Relaxed crystal structures

Tc3Co (P63/mmc), relaxed in PBEsol:
{"group": "P6_3/mmc", "cell": {"a": 5.306, "c": 4.245}, "sites": [["Tc", "6h", 0.8333, 0.6666, 0.25], ["Co", "2c", "1/3", "2/3", 0.25]]}
